Relaxed structures from a DFT study of these cases:
- solid Al(C2H6Se)Cl3 (C2H6Se has SMILES C[Se]C); molecular crystal, 4 formula units per primitive cell
- gaseous Al(C2H6Se)Cl3 (C2H6Se has SMILES C[Se]C); 4 formula units per primitive cell

They can include metastable forms, forms that only their symmetry keeps from distorting, and reference structures, such as a clean host or a free molecule. Many lattices were held, and may come from another functional.

The crystal (Al(C2H6Se)Cl3), relaxed in rev-vdW-DF2 with the lattice free:
{"group": "Pbcm", "cell": {"a": 6.184, "b": 12.6, "c": 10.408}, "sites": [["Al", "4d", 0.4492, 0.5598, 0.75], ["C", "8e", 0.1553, 0.1426, 0.11], ["Cl", "4d", 0.2048, 0.0721, 0.75], ["Cl", "8e", 0.3155, 0.6225, 0.5765], ["H", "8e", 0.0412, 0.0766, 0.1201], ["H", "8e", 0.0742, 0.2197, 0.1201], ["H", "8e", 0.2451, 0.1371, 0.0195], ["Se", "4d", 0.3693, 0.136, 0.25]]}

A free molecule (1 Al, 2 C, 3 Cl, 6 H and 1 Se atoms), relaxed in rev-vdW-DF2:
13
pbc="F F F"
H -1.803 -0.372 -0.271
H -1.254 -1.939 -0.97
H -1.507 -0.522 -2.057
H -0.309 1.835 0.022
H 1.422 2.012 -0.447
H 0.158 1.936 -1.731
Cl 0.685 -2.9 1.738
Cl 2.71 0.089 2.134
Cl -0.861 0.256 2.466
Se 0.684 -0.358 -0.795
C -1.204 -0.847 -1.055
C 0.449 1.595 -0.732
Al 0.829 -0.786 1.698
